Relaxed structures from a DFT study of interstitial H in amorphous InGaZnO4

They can include metastable forms and reference structures, such as a clean host or a free molecule. Learned potentials proposed many of the starting structures, and made any amorphous part.

A periodic cell (Ga24HIn24O96Zn24, charge +1), relaxed in HSE06:
169
Lattice="12.9229 0 0 0 12.9229 0 0 0 12.9229" pbc="T T T"
O 8.503 8.35 0.04
O 5.777 0.741 0.136
Ga 11.188 1.937 0.097
O 9.665 2.917 0.192
Ga 6.957 5.043 0.206
Ga 12.75 10.774 0.384
O 8.771 5.516 0.605
In 3.786 0.466 0.697
O 1.57 4.029 0.682
O 11.241 9.848 0.74
O 10.887 0.156 0.921
Ga 9.645 7.092 0.908
O 6.443 10.458 1.011
Ga 3.383 4.125 1.179
In 6.768 8.405 1.204
O 4.685 8.174 1.289
O 3.379 11.13 1.431
O 8.072 12.888 1.397
Ga 0.095 0.653 1.654
O 12.063 2.328 1.731
O 6.883 3.864 1.703
O 1.979 0.959 1.806
Ga 1.841 6.845 1.801
O 0.383 11.727 1.803
Zn 6.609 1.107 1.877
In 9.144 3.951 1.949
In 12.778 4.346 1.935
Ga 5.153 11.062 2.104
O 3.289 5.789 2.174
Ga 9.625 12.881 2.279
O 10.299 7.567 2.519
O 5.031 12.837 2.5
O 2.242 8.471 2.586
Zn 10.722 9.464 2.574
O 3.624 3.24 2.825
O 0.421 6.234 2.792
O 7.161 7.253 2.806
Zn 2.222 12.036 2.843
O 10.933 4.47 2.937
Ga 4.045 8.454 2.956
O 10.242 11.406 3.218
O 9.576 1.403 3.451
O 12.686 0.652 3.601
In 2.031 2.152 3.647
Ga 6.726 3.694 3.595
O 4.945 9.987 3.565
O 6.48 1.848 3.711
Zn 3.831 4.963 3.836
Zn 11.012 6.267 3.801
In 11.425 2.342 3.875
O 0.458 3.415 3.88
O 8.467 4.236 3.913
Zn 1.026 9.068 3.901
O 12.083 9.594 4.019
O 2.938 0.485 4.347
Zn 4.976 0.621 4.32
Ga 6.288 6.68 4.253
O 1.431 10.974 4.315
In 12.202 11.734 4.315
O 5.685 4.949 4.362
O 4.58 7.49 4.408
O 8.167 9.697 4.648
Zn 0.972 6.209 4.734
Zn 8.106 1.293 4.802
Zn 6.241 9.711 4.943
Zn 9.218 11.268 4.889
H 1.896 10.743 5.171
O 2.746 5.495 5.374
O 10.319 7.467 5.411
O 12.227 5.626 5.47
O 1.453 7.993 5.515
Zn 9.295 3.9 5.644
Ga 8.673 8.251 5.648
Zn 11.654 8.828 5.711
O 7.073 7.335 5.792
O 11.066 2.914 5.874
Zn 12.893 3.828 5.919
Zn 3.339 7.384 5.868
O 8.106 12.545 5.882
O 7.81 2.732 6.036
O 10.883 11.823 5.99
O 4.917 12.553 5.951
In 2.836 12.529 6.252
O 1.8 2.976 6.356
O 0.765 12.913 6.544
O 2.541 10.476 6.617
Ga 2.905 4.371 6.827
O 5.922 9.93 6.842
Zn 11.019 6.161 6.874
Zn 6.447 11.978 6.93
Zn 1.282 9.099 7.189
O 4.574 3.798 7.337
O 12.34 9.67 7.256
O 9.707 4.811 7.445
O 8.714 8.754 7.436
O 4.075 7.851 7.635
Zn 4.112 9.952 7.568
In 9.376 12.479 7.61
In 12.377 11.779 7.684
Ga 7.678 2.276 7.756
In 6.627 8.175 7.817
In 0.993 1.679 7.872
O 2.958 0.786 8.02
O 6.322 1.082 8.071
O 12.795 3.585 8.092
O 9.288 1.518 8.227
In 10.863 2.85 8.228
O 2.319 5.427 8.249
O 11.373 7.278 8.36
In 4.528 2.046 8.453
O 12.031 0.948 8.589
Zn 5.77 4.713 8.628
In 10.419 9.163 8.592
O 6.915 6.278 8.66
O 7.605 11.817 8.667
Ga 8.516 5.23 8.816
O 10.575 11.267 8.758
O 7.483 3.684 8.91
Ga 2.976 7.055 8.885
O 1.455 8.125 8.941
Zn 0.823 4.701 9.273
O 4.07 10.893 9.279
O 0.862 11.755 9.472
Ga 12.716 7.569 9.561
Ga 6.512 0.035 9.774
O 6.309 8.79 9.885
In 2.897 12.584 9.905
O 4.733 3.588 10.038
O 10.308 3.703 10.147
O 4.768 0.793 10.171
O 1.506 1.481 10.172
Zn 8.103 10.667 10.184
O 9.075 8.995 10.252
O 11.918 9.04 10.345
O 8.996 6.047 10.384
In 12.592 0.422 10.549
O 12.822 5.987 10.495
O 3.776 6.529 10.455
Ga 5.153 10.098 10.532
Zn 0.408 10.303 10.605
O 7.426 1.208 10.843
O 1.868 4.312 10.97
Ga 3.694 4.742 10.96
In 7.654 7.514 10.963
O 6.383 11.425 11.005
In 8.803 2.662 11.146
O 10.575 1.076 11.34
In 10.774 5.412 11.348
In 5.633 2.246 11.626
O 12.021 11.624 11.737
O 7.064 3.762 11.833
O 4.037 9.34 11.8
In 10.322 9.193 11.928
O 9.043 11.182 11.919
O 2.956 12.258 11.977
In 1.698 2.451 12.053
Ga 0.852 5.45 12.171
Ga 10.341 12.356 12.185
O 10.838 7.19 12.418
O 1.19 9.952 12.38
O 0.056 1.304 12.544
O 6.352 6.745 12.477
In 4.102 7.224 12.477
O 4.28 5.025 12.69
Ga 2.901 10.526 12.657
O 3.65 2.442 12.761
O 12.186 4.689 12.757
Zn 7.215 11.919 12.824
O 1.854 6.838 12.87

A periodic cell (Ga24HIn24O96Zn24, charge -1), relaxed in r2SCAN:
169
Lattice="12.9229 0 0 0 12.9229 0 0 0 12.9229" pbc="T T T"
O 5.799 0.696 0.097
Ga 11.231 1.949 0.087
O 9.721 2.969 0.106
O 8.536 8.329 0.114
Ga 6.973 5.017 0.189
Ga 12.758 10.771 0.307
In 3.805 0.46 0.686
O 1.609 4.016 0.678
O 8.76 5.503 0.724
O 11.295 9.828 0.77
O 10.899 0.175 0.906
Ga 9.663 7.087 1.04
O 6.506 10.485 1.036
Ga 3.402 4.18 1.194
O 8.108 0.062 1.329
O 4.709 8.195 1.305
In 6.798 8.417 1.272
O 3.455 11.093 1.306
O 6.753 3.741 1.575
O 0.417 11.796 1.647
Ga 0.163 0.716 1.679
O 12.101 2.352 1.711
Ga 1.792 6.957 1.823
O 2.075 0.911 1.935
Zn 6.601 1.118 1.854
In 9.144 3.815 1.941
In 12.82 4.374 1.979
O 3.256 5.874 2.147
Ga 5.18 11.068 2.107
Ga 9.639 12.875 2.275
O 5.001 12.846 2.501
O 10.371 7.641 2.625
O 2.2 8.582 2.626
Zn 2.163 11.814 2.564
Zn 10.909 9.555 2.676
O 3.7 3.316 2.811
O 0.412 6.275 2.799
O 7.195 7.209 2.842
O 10.918 4.428 2.958
Ga 4.011 8.472 2.951
O 10.094 11.36 3.188
O 9.609 1.487 3.367
Ga 6.553 3.686 3.441
O 4.899 9.987 3.543
O 12.75 0.754 3.59
O 6.504 1.829 3.707
In 2.143 2.192 3.735
O 8.311 4.134 3.79
Zn 3.757 5.076 3.841
In 11.446 2.422 3.919
O 0.541 3.474 3.859
Zn 10.817 6.189 3.884
O 12.328 9.908 4.074
Zn 1.292 9.383 4.166
O 5.627 4.955 4.324
Ga 6.232 6.71 4.269
O 1.778 11.29 4.312
Zn 5.083 0.608 4.362
O 4.498 7.437 4.365
In 12.592 11.964 4.631
Zn 0.908 6.367 4.744
Zn 8.211 1.507 4.78
O 7.915 9.685 4.822
Zn 9.054 11.213 4.783
O 3.273 0.997 4.873
Zn 6.013 10.113 5.113
H 10.231 8.653 5.163
O 2.705 5.531 5.409
O 9.523 6.426 5.368
O 12.213 5.683 5.493
O 1.573 8.04 5.547
Zn 8.737 4.6 5.646
Ga 8.586 8.102 5.616
O 5.091 12.036 5.634
Zn 11.33 9.591 5.73
O 8.165 12.656 5.821
Zn 0.033 3.909 5.915
O 6.933 7.201 5.881
Zn 3.4 7.385 5.929
O 11.395 2.691 5.969
O 10.892 11.631 6.006
In 2.826 12.22 5.999
O 7.868 2.902 6.065
O 1.794 3.026 6.366
O 0.673 12.757 6.431
Ga 2.92 4.396 6.842
Zn 10.892 6.167 6.835
Zn 6.499 12.023 6.941
O 5.933 9.883 7.048
O 2.519 10.423 6.97
Zn 1.232 9.032 7.215
O 4.597 3.799 7.337
O 12.327 9.637 7.37
O 9.695 4.709 7.53
O 8.713 8.508 7.456
In 9.423 12.449 7.544
In 0.99 1.614 7.733
Ga 7.701 2.256 7.725
O 4.128 7.759 7.7
Zn 4.143 9.89 7.713
In 6.6 8.047 7.846
In 12.393 11.703 7.838
O 2.945 0.627 7.876
O 6.302 1.039 7.926
In 10.854 2.866 8.077
O 9.299 1.475 8.225
O 12.83 3.501 8.182
In 4.464 1.982 8.344
O 2.321 5.394 8.301
O 11.347 7.176 8.368
O 12.068 0.841 8.556
In 10.379 9.057 8.594
O 7.631 11.819 8.642
Zn 5.802 4.646 8.682
O 6.963 6.175 8.797
O 10.483 11.191 8.806
Ga 2.97 7.022 8.927
O 7.491 3.57 8.992
Ga 8.594 5.102 8.976
O 1.437 8.08 9
Zn 0.816 4.645 9.313
O 4.133 10.89 9.38
O 0.88 11.699 9.513
Ga 12.689 7.483 9.566
Ga 6.504 12.913 9.741
In 2.906 12.554 9.832
O 6.288 8.701 9.922
O 4.714 3.539 10.023
O 4.788 0.778 10.093
O 1.566 1.466 10.112
O 10.271 3.733 10.086
Zn 8.224 10.71 10.162
O 9.067 8.969 10.295
O 11.9 8.961 10.367
In 12.642 0.428 10.547
O 12.81 5.933 10.544
O 9.02 6.022 10.508
O 3.797 6.52 10.489
Ga 5.234 10.061 10.572
Zn 0.416 10.197 10.563
O 7.431 1.151 10.816
O 1.896 4.318 10.984
Ga 3.723 4.729 10.956
In 7.641 7.482 10.986
O 6.458 11.402 11.006
In 8.825 2.606 11.064
O 10.611 1.081 11.315
In 10.765 5.348 11.459
In 5.655 2.234 11.596
O 12.014 11.603 11.682
O 7.103 3.763 11.777
O 4.066 9.304 11.794
O 9.068 11.173 11.938
O 2.921 12.287 11.936
In 1.754 2.442 12.006
In 10.327 9.139 11.984
Ga 0.876 5.437 12.206
Ga 10.361 12.362 12.181
O 1.208 9.912 12.335
O 0.11 1.304 12.531
O 6.363 6.73 12.521
O 10.868 7.142 12.541
In 4.116 7.21 12.516
Ga 2.917 10.528 12.546
O 3.692 2.419 12.733
O 4.311 5.011 12.691
O 12.22 4.634 12.795
Zn 7.246 11.944 12.814
O 1.841 6.869 12.88

A periodic cell (Ga24HIn24O96Zn24, charge -1), relaxed in HSE06:
169
Lattice="12.9229 0 0 0 12.9229 0 0 0 12.9229" pbc="T T T"
O 5.787 0.716 0.097
Ga 11.225 1.938 0.097
O 9.708 2.943 0.139
O 8.526 8.336 0.11
Ga 6.985 5.025 0.183
Ga 12.772 10.763 0.288
In 3.805 0.461 0.672
O 1.593 4.021 0.679
O 8.769 5.516 0.715
O 11.313 9.818 0.746
O 10.905 0.165 0.914
Ga 9.671 7.099 1.02
O 6.499 10.472 1.048
Ga 3.379 4.203 1.197
O 8.114 0.059 1.319
O 4.717 8.171 1.301
In 6.799 8.414 1.278
O 3.454 11.087 1.302
O 6.776 3.775 1.579
O 0.433 11.797 1.611
Ga 0.154 0.706 1.675
O 12.104 2.346 1.709
Ga 1.786 6.953 1.825
O 2.072 0.907 1.927
Zn 6.602 1.094 1.852
In 9.152 3.851 1.934
In 12.814 4.364 1.982
Ga 5.168 11.058 2.108
O 3.249 5.879 2.158
Ga 9.638 12.858 2.274
O 4.993 12.836 2.49
O 10.386 7.633 2.602
O 2.206 8.57 2.631
Zn 2.157 11.816 2.555
Zn 10.908 9.561 2.662
O 3.684 3.327 2.801
O 0.419 6.254 2.801
O 7.19 7.229 2.85
Ga 4.016 8.452 2.944
O 10.925 4.415 2.958
O 10.027 11.315 3.154
O 9.625 1.435 3.397
Ga 6.574 3.681 3.434
O 4.902 9.968 3.535
O 12.714 0.722 3.572
O 6.499 1.828 3.697
In 2.154 2.185 3.699
O 0.54 3.433 3.848
O 8.336 4.092 3.788
Zn 3.774 5.078 3.846
In 11.44 2.398 3.914
Zn 10.82 6.187 3.878
O 12.333 9.941 4.067
Zn 1.293 9.394 4.159
O 5.65 4.954 4.307
Ga 6.236 6.712 4.273
O 1.786 11.304 4.314
Zn 5.066 0.606 4.352
O 4.499 7.425 4.363
In 12.624 11.975 4.665
Zn 8.209 1.509 4.78
Zn 0.911 6.372 4.752
O 7.91 9.673 4.84
Zn 9.037 11.207 4.774
O 3.255 1.003 4.869
Zn 6.006 10.1 5.12
H 10.247 8.645 5.174
O 2.708 5.518 5.416
O 9.524 6.423 5.363
O 12.224 5.678 5.499
O 1.574 8.05 5.544
Zn 8.753 4.585 5.647
Ga 8.587 8.097 5.621
O 5.083 12.041 5.636
Zn 11.339 9.623 5.725
O 8.167 12.645 5.827
Zn 0.027 3.888 5.888
O 6.932 7.206 5.884
Zn 3.395 7.378 5.927
O 11.376 2.706 5.957
O 10.904 11.652 6
In 2.83 12.231 6.004
O 7.867 2.898 6.07
O 1.766 3.032 6.409
O 0.68 12.758 6.451
Zn 10.894 6.166 6.832
Ga 2.902 4.393 6.856
Zn 6.499 12.036 6.939
O 2.537 10.438 6.962
O 5.931 9.877 7.057
Zn 1.241 9.052 7.212
O 4.569 3.787 7.355
O 12.334 9.66 7.37
O 9.697 4.714 7.548
O 8.723 8.502 7.457
In 9.425 12.455 7.531
Ga 7.703 2.257 7.729
O 4.101 7.762 7.704
Zn 4.142 9.884 7.736
In 0.986 1.609 7.759
In 6.62 8.056 7.847
O 2.945 0.64 7.893
O 6.301 1.049 7.93
In 12.391 11.709 7.851
In 10.842 2.879 8.076
O 9.312 1.479 8.194
O 12.808 3.463 8.232
O 2.306 5.399 8.307
In 4.469 1.978 8.354
O 11.353 7.2 8.355
O 12.078 0.818 8.573
In 10.378 9.06 8.592
O 7.636 11.842 8.645
Zn 5.792 4.643 8.678
O 6.952 6.177 8.767
O 10.467 11.183 8.776
Ga 2.956 7.024 8.932
O 7.482 3.579 8.976
Ga 8.571 5.112 8.971
O 1.43 8.085 9.001
Zn 0.805 4.645 9.314
O 4.131 10.886 9.403
O 0.889 11.703 9.514
Ga 12.684 7.495 9.561
Ga 6.515 0.001 9.749
In 2.912 12.555 9.838
O 6.305 8.699 9.926
O 4.705 3.543 10.037
O 4.796 0.778 10.089
O 1.57 1.455 10.133
O 10.252 3.732 10.112
Zn 8.247 10.73 10.156
O 9.076 8.979 10.295
O 11.9 8.972 10.361
O 12.802 5.944 10.538
O 9.008 6.032 10.497
O 3.775 6.517 10.495
In 12.652 0.429 10.556
Ga 5.252 10.061 10.575
Zn 0.434 10.191 10.552
O 7.43 1.18 10.805
O 1.88 4.318 10.994
Ga 3.706 4.727 10.963
In 7.657 7.5 11
O 6.473 11.403 11.005
In 8.823 2.616 11.104
O 10.616 1.082 11.333
In 10.769 5.365 11.431
In 5.649 2.237 11.592
O 12.028 11.613 11.678
O 7.097 3.757 11.788
O 4.09 9.303 11.802
O 9.092 11.175 11.935
O 2.948 12.279 11.933
In 1.747 2.447 12.009
In 10.33 9.147 11.974
Ga 0.863 5.444 12.21
Ga 10.38 12.362 12.187
O 1.227 9.916 12.32
O 0.107 1.318 12.528
O 6.369 6.725 12.51
In 4.122 7.208 12.509
O 10.846 7.154 12.506
Ga 2.934 10.525 12.541
O 3.674 2.412 12.722
O 4.288 5.02 12.694
O 12.204 4.67 12.803
Zn 7.262 11.914 12.825
O 1.837 6.864 12.888

A periodic cell (Ga24HIn24O96Zn24, charge -1), relaxed in r2SCAN:
169
Lattice="12.9229 0 0 0 12.9229 0 0 0 12.9229" pbc="T T T"
Ga 11.23 1.94 0.031
O 5.779 0.713 0.096
O 9.712 2.922 0.103
O 8.474 8.233 0.066
Ga 7.013 4.919 0.192
Ga 12.707 10.772 0.311
In 3.764 0.454 0.663
O 1.587 4.005 0.666
O 8.778 5.404 0.687
O 11.236 9.836 0.741
O 10.861 0.188 0.857
Ga 9.65 6.989 0.948
O 6.421 10.607 0.975
Ga 3.359 4.181 1.209
O 3.39 11.109 1.326
O 8.052 0.089 1.408
O 5.081 8.11 1.371
Ga 0.136 0.713 1.674
O 12.098 2.344 1.679
O 6.881 3.688 1.697
In 7.217 8.818 1.707
O 0.333 11.789 1.673
Zn 6.563 1.244 1.833
Ga 1.832 6.95 1.797
O 2.031 0.899 1.923
In 12.808 4.378 1.926
In 9.172 3.772 1.988
O 3.314 5.893 2.148
Ga 5.127 11.139 2.094
Ga 9.629 0.073 2.253
H 8.848 9.684 2.327
O 10.453 7.493 2.482
O 4.937 12.914 2.491
O 2.331 8.55 2.6
Zn 10.566 9.513 2.57
Zn 2.098 11.828 2.584
O 3.62 3.31 2.824
O 0.453 6.26 2.789
Ga 4.167 8.401 2.9
O 10.952 4.44 2.95
O 7.377 7.262 3.015
O 9.548 1.656 3.299
O 10.323 11.68 3.325
O 4.975 9.987 3.493
O 12.746 0.751 3.612
Ga 6.715 3.703 3.612
O 6.498 1.844 3.739
In 2.072 2.174 3.74
Zn 3.825 5.052 3.829
Zn 11.011 6.265 3.816
In 11.468 2.423 3.871
O 0.491 3.487 3.882
O 8.444 4.301 3.915
Zn 1.229 9.323 4.035
O 12.157 9.713 3.957
Ga 6.334 6.696 4.347
O 1.574 11.231 4.281
Zn 5.042 0.633 4.359
O 5.671 4.962 4.358
O 4.605 7.471 4.419
In 12.32 11.844 4.445
Zn 0.961 6.293 4.713
O 3.207 0.941 4.83
Zn 8.158 1.34 4.763
O 7.943 9.852 4.841
Zn 9.185 11.29 4.837
Zn 5.982 10.224 5.105
O 2.728 5.528 5.379
O 12.186 5.703 5.45
O 10.238 7.593 5.4
O 1.518 8.029 5.493
Zn 9.257 3.982 5.635
Zn 11.555 8.987 5.601
O 5.071 12.05 5.616
Ga 8.546 8.334 5.678
O 11.049 2.953 5.876
Zn 12.879 3.918 5.938
O 7.118 7.186 5.935
Zn 3.382 7.415 5.889
In 2.701 12.193 5.941
O 8.144 12.64 5.874
O 7.813 2.755 6.026
O 10.845 11.704 6.046
O 1.758 3.017 6.33
O 0.629 12.798 6.382
Ga 2.901 4.38 6.811
Zn 10.929 6.262 6.824
O 2.501 10.405 6.929
Zn 6.479 12.026 6.944
O 5.895 9.888 7.025
Zn 1.231 9.013 7.2
O 4.564 3.751 7.301
O 12.284 9.57 7.265
O 9.673 4.84 7.412
O 8.672 8.743 7.501
In 9.411 12.437 7.611
In 1.007 1.585 7.719
Ga 7.656 2.218 7.722
O 4.105 7.765 7.681
Zn 4.112 9.888 7.72
In 12.368 11.68 7.7
O 2.937 0.582 7.85
O 6.264 1.005 7.94
In 6.582 8.095 7.872
O 12.794 3.569 8.055
O 9.269 1.487 8.242
In 10.858 2.834 8.159
In 4.425 1.957 8.34
O 2.329 5.388 8.271
O 11.318 7.194 8.417
O 12.035 0.909 8.494
Zn 5.744 4.634 8.649
In 10.399 9.112 8.613
O 6.869 6.192 8.718
O 7.616 11.784 8.652
Ga 8.49 5.192 8.813
O 10.574 11.233 8.836
O 7.48 3.606 8.913
Ga 2.98 7.013 8.936
O 1.435 8.062 8.962
Zn 0.816 4.643 9.264
O 4.037 10.798 9.426
O 0.825 11.712 9.444
Ga 12.694 7.507 9.576
Ga 6.472 12.884 9.731
In 2.865 12.519 9.815
O 4.689 3.541 10.008
O 6.314 8.731 9.961
O 4.74 0.748 10.079
O 1.523 1.466 10.05
O 10.34 3.651 10.09
Zn 8.09 10.621 10.192
O 9.064 8.957 10.293
O 9.004 5.983 10.384
O 11.902 8.981 10.366
In 12.584 0.415 10.48
O 12.822 5.927 10.501
O 3.797 6.532 10.508
Ga 5.181 10.029 10.627
Zn 0.374 10.256 10.567
O 7.407 1.132 10.773
O 1.884 4.316 10.953
Ga 3.717 4.746 10.966
In 7.66 7.451 11.039
O 6.381 11.408 10.999
In 8.82 2.579 11.054
O 10.577 1.049 11.258
In 10.773 5.337 11.344
In 5.608 2.2 11.554
O 11.991 11.608 11.672
O 7.104 3.633 11.82
O 4.058 9.265 11.883
O 8.991 11.187 11.938
O 2.895 12.253 11.92
In 1.72 2.444 11.957
In 10.286 9.126 11.979
Ga 10.319 12.343 12.142
Ga 0.87 5.452 12.178
O 6.358 6.464 12.31
O 1.163 9.922 12.34
O 10.827 7.113 12.428
O 0.083 1.3 12.473
In 4.338 7.181 12.593
Ga 2.88 10.502 12.566
O 3.646 2.377 12.686
O 12.209 4.64 12.747
O 4.279 4.959 12.713
Zn 7.211 12.037 12.805
O 1.847 6.851 12.875

A periodic cell (Ga24HIn24O96Zn24, charge -1), relaxed in HSE06:
169
Lattice="12.9229 0 0 0 12.9229 0 0 0 12.9229" pbc="T T T"
Ga 11.235 1.935 0.043
O 5.776 0.72 0.098
O 9.699 2.882 0.143
O 8.474 8.227 0.055
Ga 7.041 4.924 0.187
Ga 12.72 10.762 0.29
In 3.767 0.451 0.651
O 1.573 4.003 0.671
O 8.814 5.399 0.659
O 11.247 9.831 0.714
O 10.876 0.18 0.866
Ga 9.659 6.994 0.932
O 6.413 10.592 0.984
Ga 3.331 4.23 1.225
O 3.384 11.101 1.317
O 8.065 0.065 1.414
O 5.069 8.103 1.353
O 0.346 11.783 1.642
Ga 0.129 0.698 1.676
O 12.11 2.335 1.679
O 6.909 3.731 1.696
In 7.226 8.815 1.703
Zn 6.566 1.191 1.844
Ga 1.802 6.956 1.805
O 2.028 0.892 1.918
In 12.809 4.36 1.933
In 9.182 3.791 1.988
Ga 5.109 11.114 2.091
O 3.285 5.909 2.174
Ga 9.642 0.06 2.256
H 8.831 9.672 2.315
O 10.456 7.485 2.468
O 4.926 12.892 2.481
O 2.326 8.543 2.611
Zn 10.584 9.504 2.552
Zn 2.09 11.822 2.577
O 3.608 3.331 2.816
O 0.442 6.239 2.804
O 10.963 4.422 2.948
Ga 4.163 8.372 2.889
O 7.342 7.248 2.983
O 9.566 1.621 3.317
O 10.314 11.643 3.311
O 4.973 9.959 3.484
O 12.705 0.716 3.595
Ga 6.728 3.701 3.597
O 6.493 1.845 3.724
In 2.091 2.168 3.703
Zn 3.838 5.062 3.844
Zn 11.046 6.26 3.797
In 11.47 2.404 3.872
O 0.496 3.441 3.878
O 8.462 4.265 3.913
O 12.163 9.71 3.967
Zn 1.242 9.333 4.051
Zn 5.029 0.623 4.349
O 5.69 4.958 4.349
Ga 6.337 6.695 4.343
O 1.558 11.249 4.284
O 4.599 7.447 4.41
In 12.299 11.826 4.434
Zn 0.965 6.29 4.733
O 3.193 0.947 4.828
Zn 8.155 1.346 4.758
O 7.953 9.848 4.842
Zn 9.183 11.296 4.836
Zn 5.984 10.222 5.099
O 2.729 5.518 5.396
O 10.246 7.599 5.402
O 12.19 5.692 5.458
O 1.516 8.032 5.505
Zn 9.266 3.951 5.646
Zn 11.575 8.976 5.612
O 5.08 12.047 5.607
Ga 8.557 8.338 5.68
O 11.054 2.935 5.871
Zn 12.863 3.896 5.949
O 7.123 7.203 5.921
Zn 3.382 7.409 5.89
In 2.676 12.213 5.946
O 8.15 12.641 5.874
O 7.805 2.748 6.027
O 10.853 11.734 6.039
O 1.735 3.027 6.384
O 0.637 12.818 6.417
Ga 2.886 4.382 6.835
Zn 10.921 6.259 6.824
O 2.522 10.419 6.907
Zn 6.481 12.043 6.938
O 5.901 9.879 7.023
Zn 1.242 9.039 7.209
O 4.54 3.747 7.328
O 12.297 9.604 7.262
O 9.677 4.835 7.423
O 8.684 8.739 7.5
In 9.408 12.452 7.598
In 1.006 1.585 7.75
Ga 7.653 2.224 7.724
O 4.079 7.774 7.686
Zn 4.119 9.894 7.723
In 12.36 11.701 7.701
O 2.942 0.6 7.87
O 6.262 1.015 7.945
In 6.605 8.106 7.868
O 12.768 3.562 8.087
O 9.274 1.495 8.214
In 10.851 2.833 8.191
O 2.319 5.399 8.289
In 4.43 1.959 8.353
O 11.333 7.23 8.392
O 12.038 0.912 8.523
In 10.4 9.123 8.609
Zn 5.737 4.638 8.655
O 6.868 6.199 8.686
O 7.623 11.808 8.651
Ga 8.477 5.194 8.805
O 10.561 11.236 8.803
O 7.465 3.618 8.893
Ga 2.968 7.024 8.945
O 1.425 8.07 8.973
Zn 0.805 4.651 9.27
O 4.047 10.809 9.428
O 0.83 11.724 9.441
Ga 12.684 7.516 9.577
Ga 6.48 12.896 9.736
In 2.874 12.524 9.817
O 4.679 3.554 10.03
O 6.32 8.72 9.958
O 4.75 0.755 10.078
O 1.527 1.465 10.063
O 10.308 3.648 10.119
Zn 8.12 10.654 10.19
O 9.07 8.974 10.291
O 9.005 6.001 10.362
O 11.897 8.991 10.361
In 12.599 0.42 10.492
O 12.797 5.934 10.497
O 3.778 6.534 10.518
Zn 0.381 10.257 10.55
Ga 5.199 10.034 10.614
O 7.405 1.155 10.765
O 1.862 4.321 10.969
Ga 3.694 4.75 10.98
In 7.673 7.462 11.033
O 6.396 11.409 10.99
In 8.82 2.573 11.106
O 10.586 1.052 11.278
In 10.76 5.344 11.337
In 5.604 2.201 11.558
O 12.005 11.62 11.667
O 7.102 3.623 11.831
O 4.078 9.27 11.871
O 9.011 11.198 11.937
O 2.922 12.246 11.913
In 1.72 2.449 11.961
In 10.289 9.123 11.969
Ga 0.836 5.455 12.183
Ga 10.34 12.345 12.15
O 6.376 6.453 12.289
O 1.178 9.93 12.317
O 10.819 7.118 12.406
O 0.086 1.315 12.466
In 4.376 7.189 12.567
Ga 2.895 10.498 12.554
O 3.638 2.361 12.666
O 4.246 4.986 12.722
O 12.184 4.643 12.752
Zn 7.217 12.012 12.816
O 1.787 6.847 12.895
